Relaxed structures from a DFT study of gaseous [LiH]2; name: lithium hydride dimer

They can include metastable forms and fragments. An ion may have rearranged or come apart. Learned potentials proposed many of the starting structures.

The neutral form of (LiH)2 (2 H and 2 Li atoms, singlet), relaxed in ωB97X-D3(BJ):
4
pbc="F F F"
Li 1.009 -0.491 -0.155
H 0.546 1.187 -0.206
Li -1.008 0.492 0.158
H -0.547 -1.187 0.203

The cation of (LiH)2 (2 H and 2 Li atoms, charge +1, doublet), relaxed in ωB97X-D3(BJ):
4
pbc="F F F"
Li 1.38 -0.785 -0.244
H 0.323 0.611 -0.122
Li -1.383 0.775 0.26
H -0.321 -0.601 0.106

The anion of (LiH)2 (2 H and 2 Li atoms, charge -1, doublet), relaxed in ωB97X-D3(BJ):
4
pbc="F F F"
Li 0.613 0.56 -0.177
H 1.834 1.672 -0.528
Li -1.827 -1.669 0.527
H -0.62 -0.563 0.178
